Relaxed structures: amorphous Al0.9Nd0.1O0.91N0.39 on GaN

The learned potential PET-MAD made the insulator by melting and quenching. DFT then relaxed each cell, the stacks only partly.

A periodic stack with two interfaces, and hydrogen caps where the channel is cut (Al54Ga120H18N146Nd6O60), relaxed in r2SCAN:
404
Lattice="9.5674 5.5237 0 -9.5674 5.5237 0 0 0 47.0263" pbc="T T T"
Ga -4.756 2.805 0.048
Ga 1.624 2.764 0.008
Ga -9.496 5.527 0.07
Ga 0.028 5.528 0.053
Ga 6.449 5.536 0.061
Ga 1.627 8.289 0.084
N 0.041 1.845 0.647
N -3.142 1.878 0.585
N -1.573 4.631 0.648
N 1.673 4.628 0.595
N 4.842 4.579 0.608
N -6.37 7.361 0.649
N -3.162 7.399 0.603
N -0.004 7.381 0.641
N -7.912 4.609 0.687
N -4.736 4.635 0.659
N 3.241 7.365 0.678
N -1.538 10.142 0.667
Ga 0.002 1.843 2.589
Ga -3.178 1.853 2.571
Ga -7.961 4.608 2.612
Ga -4.779 4.614 2.593
Ga -1.599 4.607 2.584
Ga 1.608 4.607 2.579
Ga 4.789 4.593 2.579
Ga -6.378 7.362 2.588
Ga -3.184 7.37 2.561
Ga -0.01 7.37 2.588
Ga 3.195 7.364 2.612
Ga -1.584 10.12 2.602
N 0 0 3.237
N -4.784 2.762 3.237
N -1.595 2.762 3.237
N 1.595 2.762 3.237
N 4.784 2.762 3.237
N -6.378 5.524 3.237
N -3.189 5.524 3.237
N 0 5.524 3.237
N 3.189 5.524 3.237
N 6.378 5.524 3.237
N -1.595 8.286 3.237
N 1.595 8.286 3.237
Ga 0 0 5.194
Ga -4.784 2.762 5.194
Ga -1.595 2.762 5.194
Ga 1.595 2.762 5.194
Ga 4.784 2.762 5.194
Ga -6.378 5.524 5.194
Ga -3.189 5.524 5.194
Ga 0 5.524 5.194
Ga 3.189 5.524 5.194
Ga 6.378 5.524 5.194
Ga -1.595 8.286 5.194
Ga 1.595 8.286 5.194
N -3.189 1.841 5.835
N 0 1.841 5.835
N 3.189 1.841 5.835
N -7.973 4.603 5.835
N -4.784 4.603 5.835
N -1.595 4.603 5.835
N 1.595 4.603 5.835
N 4.784 4.603 5.835
N 7.973 4.603 5.835
N -3.189 7.365 5.835
N 0 7.365 5.835
N 3.189 7.365 5.835
Ga -3.189 1.841 7.791
Ga 0 1.841 7.791
Ga 3.189 1.841 7.791
Ga -7.973 4.603 7.791
Ga -4.784 4.603 7.791
Ga -1.595 4.603 7.791
Ga 1.595 4.603 7.791
Ga 4.784 4.603 7.791
Ga 7.973 4.603 7.791
Ga -3.189 7.365 7.791
Ga 0 7.365 7.791
Ga 3.189 7.365 7.791
N 0 0 8.432
N -4.784 2.762 8.432
N -1.595 2.762 8.432
N 1.595 2.762 8.432
N 4.784 2.762 8.432
N -6.378 5.524 8.432
N -3.189 5.524 8.432
N 0 5.524 8.432
N 3.189 5.524 8.432
N 6.378 5.524 8.432
N -1.595 8.286 8.432
N 1.595 8.286 8.432
Ga 0 0 10.389
Ga -4.784 2.762 10.389
Ga -1.595 2.762 10.389
Ga 1.595 2.762 10.389
Ga 4.784 2.762 10.389
Ga -6.378 5.524 10.389
Ga -3.189 5.524 10.389
Ga 0 5.524 10.389
Ga 3.189 5.524 10.389
Ga 6.378 5.524 10.389
Ga -1.595 8.286 10.389
Ga 1.595 8.286 10.389
N -3.189 1.841 11.029
N 0 1.841 11.029
N 3.189 1.841 11.029
N -7.973 4.603 11.029
N -4.784 4.603 11.029
N -1.595 4.603 11.029
N 1.595 4.603 11.029
N 4.784 4.603 11.029
N 7.973 4.603 11.029
N -3.189 7.365 11.029
N 0 7.365 11.029
N 3.189 7.365 11.029
H -3.189 1.841 12.049
H 0 1.841 12.049
H 3.189 1.841 12.049
H -7.973 4.603 12.049
H -1.595 4.603 12.049
H 4.784 4.603 12.049
H -3.189 7.365 12.049
H 0 7.365 12.049
H 3.189 7.365 12.049
H -3.189 1.841 16.009
H 0 1.841 16.009
H 3.189 1.841 16.009
H -7.973 4.603 16.009
H -1.595 4.603 16.009
H 4.784 4.603 16.009
H -3.189 7.365 16.009
H 0 7.365 16.009
H 3.189 7.365 16.009
N -3.189 1.841 17.029
N 0 1.841 17.029
N 3.189 1.841 17.029
N -7.973 4.603 17.029
N -4.784 4.603 17.029
N -1.595 4.603 17.029
N 1.595 4.603 17.029
N 4.784 4.603 17.029
N 7.973 4.603 17.029
N -3.189 7.365 17.029
N 0 7.365 17.029
N 3.189 7.365 17.029
Ga 0 0 17.669
Ga -4.784 2.762 17.669
Ga -1.595 2.762 17.669
Ga 1.595 2.762 17.669
Ga 4.784 2.762 17.669
Ga -6.378 5.524 17.669
Ga -3.189 5.524 17.669
Ga 0 5.524 17.669
Ga 3.189 5.524 17.669
Ga 6.378 5.524 17.669
Ga -1.595 8.286 17.669
Ga 1.595 8.286 17.669
N 0 0 19.626
N -4.784 2.762 19.626
N -1.595 2.762 19.626
N 1.595 2.762 19.626
N 4.784 2.762 19.626
N -6.378 5.524 19.626
N -3.189 5.524 19.626
N 0 5.524 19.626
N 3.189 5.524 19.626
N 6.378 5.524 19.626
N -1.595 8.286 19.626
N 1.595 8.286 19.626
Ga -3.189 1.841 20.266
Ga 0 1.841 20.266
Ga 3.189 1.841 20.266
Ga -7.973 4.603 20.266
Ga -4.784 4.603 20.266
Ga -1.595 4.603 20.266
Ga 1.595 4.603 20.266
Ga 4.784 4.603 20.266
Ga 7.973 4.603 20.266
Ga -3.189 7.365 20.266
Ga 0 7.365 20.266
Ga 3.189 7.365 20.266
N -3.189 1.841 22.223
N 0 1.841 22.223
N 3.189 1.841 22.223
N -7.973 4.603 22.223
N -4.784 4.603 22.223
N -1.595 4.603 22.223
N 1.595 4.603 22.223
N 4.784 4.603 22.223
N 7.973 4.603 22.223
N -3.189 7.365 22.223
N 0 7.365 22.223
N 3.189 7.365 22.223
Ga 0 0 22.863
Ga -4.784 2.762 22.863
Ga -1.595 2.762 22.863
Ga 1.595 2.762 22.863
Ga 4.784 2.762 22.863
Ga -6.378 5.524 22.863
Ga -3.189 5.524 22.863
Ga 0 5.524 22.863
Ga 3.189 5.524 22.863
Ga 6.378 5.524 22.863
Ga -1.595 8.286 22.863
Ga 1.595 8.286 22.863
N 0 0 24.82
N -4.784 2.762 24.82
N -1.595 2.762 24.82
N 1.595 2.762 24.82
N 4.784 2.762 24.82
N -6.378 5.524 24.82
N -3.189 5.524 24.82
N 0 5.524 24.82
N 3.189 5.524 24.82
N 6.378 5.524 24.82
N -1.595 8.286 24.82
N 1.595 8.286 24.82
Ga -0.001 1.833 25.416
Ga -3.209 1.858 25.446
Ga -1.592 4.607 25.44
Ga -4.798 4.578 25.491
Ga 1.593 4.613 25.479
Ga 4.767 4.6 25.469
Ga -6.377 7.355 25.458
Ga -3.2 7.37 25.486
Ga -0.004 7.375 25.491
Ga 3.19 7.377 25.517
Ga -1.591 10.126 25.452
Ga 1.596 10.112 25.465
N -0.018 1.81 27.338
N -3.232 1.878 27.377
N -4.837 4.536 27.449
N -1.612 4.598 27.374
N 4.73 4.602 27.428
N 7.953 4.604 27.404
N -6.416 7.326 27.404
N 1.58 10.072 27.398
N 1.556 4.612 27.464
N -3.265 7.368 27.485
N -0.083 7.383 27.462
N 3.158 7.378 27.452
Ga -1.609 2.729 27.901
Ga 6.329 5.565 27.911
Ga 1.55 2.744 27.96
Ga -9.53 5.503 28.021
Ga -6.417 5.459 28.025
Ga -3.252 5.479 27.98
Ga 4.68 2.775 28.137
Ga -0.048 5.546 28.069
Ga 3.152 5.568 28.102
Ga -1.686 8.311 28.066
Ga 1.548 8.247 28.194
Ga 4.775 8.218 28.323
O 6.575 5.71 29.72
O 1.506 2.423 29.811
O -1.27 2.821 29.769
O -3.178 5.126 29.775
N -9.48 5.517 29.94
O -0.398 5.584 29.916
N 4.34 2.809 30.036
O -6.54 5.484 29.965
O 3.124 5.718 29.95
N 1.472 8.224 30.075
O -2.006 8.715 30.055
N 4.818 7.962 30.209
Al -1.659 4.455 30.352
Al 7.995 4.905 30.393
Al -0.009 1.782 30.526
Al -6.599 7.189 30.529
Al 1.574 9.939 30.842
Al 3.103 7.563 30.869
Al 3.568 4.385 31.018
Al -3.679 8.57 31.082
Al 5.812 6.347 31.247
Nd -0.428 7.261 31.542
Nd -4.497 4.547 31.601
O 2.095 4.215 32.032
O -2.039 4.355 32.035
N 5.164 4.563 31.954
O 7.586 5.529 31.955
O -3.034 7.201 31.967
O 2.928 9.198 31.98
O 2.643 1.589 32.203
N -0.212 1.964 32.372
O 3.605 6.635 32.416
O 0.483 9.844 32.382
O -3.495 2.212 32.552
Al 1.473 2.692 32.878
Al -1.821 2.843 32.896
Al 8.981 5.66 33.039
O 1.334 7.328 33.006
Al 2.165 5.608 33.215
Al 1.803 9.057 33.536
O 0.284 5.363 33.593
Al -3.073 7.121 33.718
Al 4.734 7.238 33.669
Al 4.95 4.523 33.921
O -1.297 7.634 34.043
O -7.112 5.052 34.211
N 3.209 4.81 34.529
N -4.212 5.914 34.462
O 1.014 3.012 34.627
O -1.704 3.166 34.648
O 5.648 6.07 34.562
Al 0.256 6.941 34.678
O 4.13 8.473 34.713
N -3.626 8.668 34.651
Al -0.304 4.234 34.813
N 8.617 5.298 34.803
Al -5.526 4.79 35.005
Al -1.799 9.167 35.014
N 1.286 8.322 35.356
Al 2.425 3.569 35.6
Al -4.666 7.373 35.613
O 3.17 2.002 35.864
O -0.291 5.631 35.95
Nd -8.303 5.525 36.122
Nd 7.194 6.823 36.064
Al 2.926 8.274 36.215
N -6.19 4.475 36.737
O -1.609 8.797 36.724
N 1.846 4.254 37.258
O -4.035 7.244 37.26
O 3.328 7.012 37.428
Al 0.373 5.429 37.569
Al 3.614 5.16 37.7
N 5.435 4.701 37.818
Al -3.107 8.635 37.784
Al -0.382 8.468 38.016
N -0.273 1.922 38.079
O 0.783 7.085 38.243
O 0.423 10.058 38.193
O -3.029 1.961 38.256
Al 1.314 2.85 38.409
Nd -5.319 5.709 38.483
O -1.028 4.787 38.571
O 2.636 1.875 38.952
Al -1.694 2.945 38.957
Al -0.247 0.38 39.136
Al 6.143 5.883 39.088
Al 2.434 7.132 39.058
N -1.844 7.85 39.072
O 2.937 5.469 39.317
Al -1.968 6.045 39.556
O -3.421 5.006 39.7
N 7.756 5.331 39.88
O 0.924 3.52 40.073
O 3.012 8.028 40.481
Al -1.718 9.068 40.497
Al 2.113 4.694 40.646
O -6.206 5.71 40.578
Al 2.639 1.793 40.799
N 5.291 5.92 40.762
O 0.658 1.089 40.926
N -1.971 2.752 40.906
O 1.209 6.189 40.99
O 0.046 9.01 40.967
O 3.379 3.52 41.1
Al -0.154 2.798 41.386
Al -3.041 4.377 41.373
O -1.705 5.707 41.36
O -3.194 8.575 41.374
Al 5.01 4.196 41.486
Al 7.027 6.427 41.639
Al 4.293 7.209 41.671
Al 1.498 8.033 41.839
Al 0.255 10.572 41.905
Al -0.086 5.673 42.095
Al -6.171 5.198 42.214
N -4.44 4.627 42.622
N 0.336 3.994 42.676
N 8.218 5.415 42.724
O -6.54 6.975 42.711
N 1.786 9.842 42.708
O 2.964 7.274 42.849
O 5.628 6.999 42.976
O 0.145 7.198 42.951
O 5.106 4.235 43.244
Nd -3.313 7.641 43.617
Al 5.327 5.691 44.145
Al 8.193 4.799 44.434
Al 3.02 1.797 44.453
Al 0.234 3.813 44.47
Al -4.64 4.618 44.458
Al 1.684 10.012 44.544
Al 3.215 7.512 44.565
Al 0.076 7.353 44.668
N -1.46 8.418 44.989
O 1.696 2.837 45.131
N -6.383 5.501 45.057
O -5.015 3.031 45.204
O -1.114 3.033 45.213
O 6.702 5.45 45.239
O -3.358 5.597 45.153
O 0.17 5.592 45.201
O 3.851 5.972 45.199
O -5.041 7.999 45.152
N 1.645 8.232 45.21
O 0.184 10.784 45.229
Ga -1.523 2.802 46.935
Ga -1.59 8.335 46.923
Ga -6.329 5.521 46.988
Ga -3.145 5.558 46.988
Ga 3.302 5.551 47.005
Ga -4.786 8.247 46.979

A periodic stack with two interfaces, and hydrogen caps where the channel is cut (Al54Ga120H18N146Nd6O60), relaxed in r2SCAN:
404
Lattice="9.5674 5.5237 0 -9.5674 5.5237 0 0 0 47.7402" pbc="T T T"
Ga -4.738 2.741 0.048
Ga 1.595 2.733 0.032
Ga 3.211 5.496 0.045
Ga 9.527 5.502 -0.004
Ga -1.537 2.746 0.111
Ga 6.403 5.497 0.143
Ga 1.631 8.277 0.06
N -7.972 4.602 0.604
N -4.773 4.603 0.596
N -1.535 4.616 0.61
N 1.594 4.584 0.636
N -6.383 7.321 0.606
N -3.216 7.316 0.614
N 0.011 7.385 0.606
N -3.146 1.84 0.702
N 0.025 1.804 0.676
N 4.798 4.582 0.685
N 3.214 7.364 0.671
N -1.583 10.082 0.671
Ga -3.186 1.841 2.633
Ga 0.007 1.834 2.618
Ga -7.971 4.607 2.581
Ga -4.781 4.613 2.569
Ga -1.586 4.617 2.577
Ga 1.588 4.603 2.587
Ga 4.782 4.592 2.607
Ga -6.371 7.359 2.565
Ga -3.196 7.361 2.555
Ga -0.007 7.37 2.568
Ga 3.192 7.364 2.613
Ga -1.589 10.113 2.601
N 0 0 3.237
N -4.784 2.762 3.237
N -1.595 2.762 3.237
N 1.595 2.762 3.237
N 4.784 2.762 3.237
N -6.378 5.524 3.237
N -3.189 5.524 3.237
N 0 5.524 3.237
N 3.189 5.524 3.237
N 6.378 5.524 3.237
N -1.595 8.286 3.237
N 1.595 8.286 3.237
Ga 0 0 5.194
Ga -4.784 2.762 5.194
Ga -1.595 2.762 5.194
Ga 1.595 2.762 5.194
Ga 4.784 2.762 5.194
Ga -6.378 5.524 5.194
Ga -3.189 5.524 5.194
Ga 0 5.524 5.194
Ga 3.189 5.524 5.194
Ga 6.378 5.524 5.194
Ga -1.595 8.286 5.194
Ga 1.595 8.286 5.194
N -3.189 1.841 5.835
N 0 1.841 5.835
N 3.189 1.841 5.835
N -7.973 4.603 5.835
N -4.784 4.603 5.835
N -1.595 4.603 5.835
N 1.595 4.603 5.835
N 4.784 4.603 5.835
N 7.973 4.603 5.835
N -3.189 7.365 5.835
N 0 7.365 5.835
N 3.189 7.365 5.835
Ga -3.189 1.841 7.792
Ga 0 1.841 7.792
Ga 3.189 1.841 7.792
Ga -7.973 4.603 7.792
Ga -4.784 4.603 7.792
Ga -1.595 4.603 7.792
Ga 1.595 4.603 7.792
Ga 4.784 4.603 7.792
Ga 7.973 4.603 7.792
Ga -3.189 7.365 7.792
Ga 0 7.365 7.792
Ga 3.189 7.365 7.792
N 0 0 8.432
N -4.784 2.762 8.432
N -1.595 2.762 8.432
N 1.595 2.762 8.432
N 4.784 2.762 8.432
N -6.378 5.524 8.432
N -3.189 5.524 8.432
N 0 5.524 8.432
N 3.189 5.524 8.432
N 6.378 5.524 8.432
N -1.595 8.286 8.432
N 1.595 8.286 8.432
Ga 0 0 10.389
Ga -4.784 2.762 10.389
Ga -1.595 2.762 10.389
Ga 1.595 2.762 10.389
Ga 4.784 2.762 10.389
Ga -6.378 5.524 10.389
Ga -3.189 5.524 10.389
Ga 0 5.524 10.389
Ga 3.189 5.524 10.389
Ga 6.378 5.524 10.389
Ga -1.595 8.286 10.389
Ga 1.595 8.286 10.389
N -3.189 1.841 11.029
N 0 1.841 11.029
N 3.189 1.841 11.029
N -7.973 4.603 11.029
N -4.784 4.603 11.029
N -1.595 4.603 11.029
N 1.595 4.603 11.029
N 4.784 4.603 11.029
N 7.973 4.603 11.029
N -3.189 7.365 11.029
N 0 7.365 11.029
N 3.189 7.365 11.029
H -3.189 1.841 12.049
H 0 1.841 12.049
H 3.189 1.841 12.049
H -7.973 4.603 12.049
H -1.595 4.603 12.049
H 4.784 4.603 12.049
H -3.189 7.365 12.049
H 0 7.365 12.049
H 3.189 7.365 12.049
H -3.189 1.841 16.009
H 0 1.841 16.009
H 3.189 1.841 16.009
H -7.973 4.603 16.009
H -1.595 4.603 16.009
H 4.784 4.603 16.009
H -3.189 7.365 16.009
H 0 7.365 16.009
H 3.189 7.365 16.009
N -3.189 1.841 17.029
N 0 1.841 17.029
N 3.189 1.841 17.029
N -7.973 4.603 17.029
N -4.784 4.603 17.029
N -1.595 4.603 17.029
N 1.595 4.603 17.029
N 4.784 4.603 17.029
N 7.973 4.603 17.029
N -3.189 7.365 17.029
N 0 7.365 17.029
N 3.189 7.365 17.029
Ga 0 0 17.669
Ga -4.784 2.762 17.669
Ga -1.595 2.762 17.669
Ga 1.595 2.762 17.669
Ga 4.784 2.762 17.669
Ga -6.378 5.524 17.669
Ga -3.189 5.524 17.669
Ga 0 5.524 17.669
Ga 3.189 5.524 17.669
Ga 6.378 5.524 17.669
Ga -1.595 8.286 17.669
Ga 1.595 8.286 17.669
N 0 0 19.626
N -4.784 2.762 19.626
N -1.595 2.762 19.626
N 1.595 2.762 19.626
N 4.784 2.762 19.626
N -6.378 5.524 19.626
N -3.189 5.524 19.626
N 0 5.524 19.626
N 3.189 5.524 19.626
N 6.378 5.524 19.626
N -1.595 8.286 19.626
N 1.595 8.286 19.626
Ga -3.189 1.841 20.266
Ga 0 1.841 20.266
Ga 3.189 1.841 20.266
Ga -7.973 4.603 20.266
Ga -4.784 4.603 20.266
Ga -1.595 4.603 20.266
Ga 1.595 4.603 20.266
Ga 4.784 4.603 20.266
Ga 7.973 4.603 20.266
Ga -3.189 7.365 20.266
Ga 0 7.365 20.266
Ga 3.189 7.365 20.266
N -3.189 1.841 22.223
N 0 1.841 22.223
N 3.189 1.841 22.223
N -7.973 4.603 22.223
N -4.784 4.603 22.223
N -1.595 4.603 22.223
N 1.595 4.603 22.223
N 4.784 4.603 22.223
N 7.973 4.603 22.223
N -3.189 7.365 22.223
N 0 7.365 22.223
N 3.189 7.365 22.223
Ga 0 0 22.863
Ga -4.784 2.762 22.863
Ga -1.595 2.762 22.863
Ga 1.595 2.762 22.863
Ga 4.784 2.762 22.863
Ga -6.378 5.524 22.863
Ga -3.189 5.524 22.863
Ga 0 5.524 22.863
Ga 3.189 5.524 22.863
Ga 6.378 5.524 22.863
Ga -1.595 8.286 22.863
Ga 1.595 8.286 22.863
N 0 0 24.82
N -4.784 2.762 24.82
N -1.595 2.762 24.82
N 1.595 2.762 24.82
N 4.784 2.762 24.82
N -6.378 5.524 24.82
N -3.189 5.524 24.82
N 0 5.524 24.82
N 3.189 5.524 24.82
N 6.378 5.524 24.82
N -1.595 8.286 24.82
N 1.595 8.286 24.82
Ga 0.003 1.843 25.419
Ga -1.578 4.612 25.427
Ga -4.805 4.58 25.476
Ga 1.594 4.614 25.452
Ga 4.782 4.603 25.501
Ga -6.365 7.366 25.475
Ga -3.198 7.4 25.459
Ga -0.001 7.366 25.484
Ga 3.187 7.377 25.493
Ga 6.365 7.354 25.489
Ga -1.596 10.123 25.485
Ga 1.586 10.12 25.454
N -0.014 1.887 27.346
N 1.585 4.627 27.385
N -1.606 4.663 27.405
N 6.385 7.34 27.445
N -6.371 7.351 27.409
N -3.244 7.418 27.42
N -0.018 7.352 27.409
N 3.181 7.423 27.424
N -1.586 10.115 27.438
N 1.548 10.134 27.387
N -4.804 4.567 27.508
N 4.772 4.624 27.464
Ga -3.228 5.576 27.754
Ga -1.613 2.802 27.928
Ga 1.597 2.778 27.932
Ga -0.017 0.061 27.98
Ga -6.44 5.504 28.041
Ga 3.176 5.581 28.023
Ga 0.022 5.547 28.123
Ga 6.393 5.483 28.105
Ga 1.548 8.301 28.087
Ga -1.608 8.253 28.159
Ga 4.747 2.8 28.251
Ga 4.813 8.213 28.285
O 1.691 2.878 29.799
O -1.434 2.986 29.753
O 0.13 0.41 29.851
O -6.837 5.617 29.866
O 2.827 5.75 29.853
O 6.553 5.259 29.981
N -1.607 8.044 29.993
N 1.462 8.381 30.01
N 4.482 2.757 30.085
N 0.137 5.508 30.075
N 4.783 7.811 30.105
Al 3.02 1.762 30.45
Al 1.747 4.521 30.604
Al -0.058 7.333 30.627
Al 3.051 7.444 30.617
Al 1.215 10.173 30.681
Al -0.653 1.737 30.776
Al -0.981 4.339 30.893
Al 5.881 6.628 31.026
Al -2.139 9.455 30.998
Al 4.585 3.921 31.52
O -0.569 10.022 31.781
N -2.065 1.336 31.983
N -0.033 3.126 31.957
O 4.684 5.741 31.993
N 2.707 4.096 32.163
O -2.17 4.595 32.168
O -6.918 6.945 32.153
O 1.994 9.852 32.266
O 2.561 7.281 32.372
O -0.181 7.399 32.427
N -3.352 9.074 32.409
Al 1.537 2.687 32.811
Al -1.759 2.953 32.86
O -4.729 5.28 32.934
Al -6.451 5.465 33.026
Al 3.155 5.714 32.972
Al 8.536 5.663 33.037
Al 1.201 8.408 33.025
Nd -2.537 6.854 33.123
O 0.381 1.05 33.535
Al 6.194 4.186 34.15
O -2.89 2.846 34.217
Al -3.955 4.364 34.163
O 1.982 5.596 34.402
O 7.839 4.946 34.504
O 1.967 2.696 34.588
O 4.465 4.921 34.65
O -6.831 5.438 34.763
N 1.104 8.722 34.868
Al 1.351 1.043 35.006
O -2.869 5.445 34.984
Al 2.729 4.129 35.134
O -3.182 8.241 35.065
Al 1.521 7.017 35.423
O -4.881 3.638 35.478
Al -0.328 9.954 35.831
Al -3.471 2.548 35.904
Al 2.849 9.337 35.904
O 3.128 7.368 36.024
Al 4.098 5.941 36.227
N 0.448 0.516 36.444
Al -2.886 5.105 36.748
O 5.675 6.555 36.718
O 0.689 6.413 36.8
Al -2.694 8.137 36.755
N 2.982 4.564 36.88
O -2.405 3.401 36.97
N -1.076 8.961 37.128
O -2.038 6.509 37.25
O -6.388 7.236 37.556
N -7.065 4.309 37.736
Al -7.713 6.066 37.651
Al -0.556 7.293 37.676
O -4.319 5.226 37.753
O -4.08 8.103 37.792
Al 1.527 5.249 37.868
Al 3.929 3.436 38.058
O 0.168 4.355 38.409
Al 5.574 6.531 38.596
Al -4.972 6.697 38.634
Nd -0.875 2.442 38.669
Al -5.428 4.071 38.676
O 4.768 4.97 38.827
O 1.122 1.141 39.183
N 4.507 7.873 39.155
O 2.014 6 39.326
O 7.135 6.273 39.324
O -0.315 7.44 39.367
Nd 0.544 9.461 39.538
N 3.852 2.678 39.887
O -5.296 5.41 39.955
Al 3.165 7.039 40.064
Al 2.142 2.091 40.343
Al 4.609 4.27 40.457
O -1.514 3.479 40.62
Nd -0.115 5.42 40.619
O 2.153 8.274 40.926
O 1.276 3.43 41.007
Al 7.287 5.73 40.99
O 6.285 4.186 41.161
O 8.979 5.276 41.236
O 3.812 5.733 41.254
O -7.425 6.413 41.688
O 6.8 7.086 41.995
O -1.269 7.436 42.146
Nd -5.332 5.812 42.161
Al -1.449 3.015 42.369
Al -2.572 8.55 42.359
Al -8.957 5.841 42.466
Al 2.217 8.545 42.661
Al 1.093 3.452 42.773
N -0.382 4.559 42.894
Al 3.304 5.563 42.938
Al 5.454 7.813 42.888
N -5.57 3.511 43.166
N 0.006 1.894 43.297
O -3.689 7.349 43.268
O 2.068 6.858 43.449
N 1.197 9.871 43.387
N 2.715 3.951 43.457
O -2.849 3.398 43.591
O 4.78 6.334 43.662
O 6.922 4.145 43.762
Nd -1.371 6.151 44.077
Al -3.557 8.322 44.815
Al -5.835 3.603 45.016
Al -0.005 1.874 45.136
Al 1.29 10.065 45.143
Al 2.992 3.644 45.197
Al 7.809 4.596 45.243
Al 1.816 6.558 45.204
Al -2.905 3.459 45.332
Al 4.903 6.275 45.398
N 4.511 2.839 45.79
O -6.583 5.067 45.768
O -2.957 5.138 45.838
N 9.423 5.539 45.785
O 0.316 5.926 45.831
O 1.934 8.325 45.788
N -1.912 8.355 45.788
N -4.528 2.616 45.867
O 1.472 2.724 45.88
N 3.236 5.548 45.88
O -1.433 2.674 45.952
O 6.428 5.579 45.992
Ga -1.643 8.234 47.62
Ga -4.787 8.27 47.622
Ga -6.37 5.502 47.663
Ga -3.154 5.506 47.665
Ga 0.051 5.556 47.657
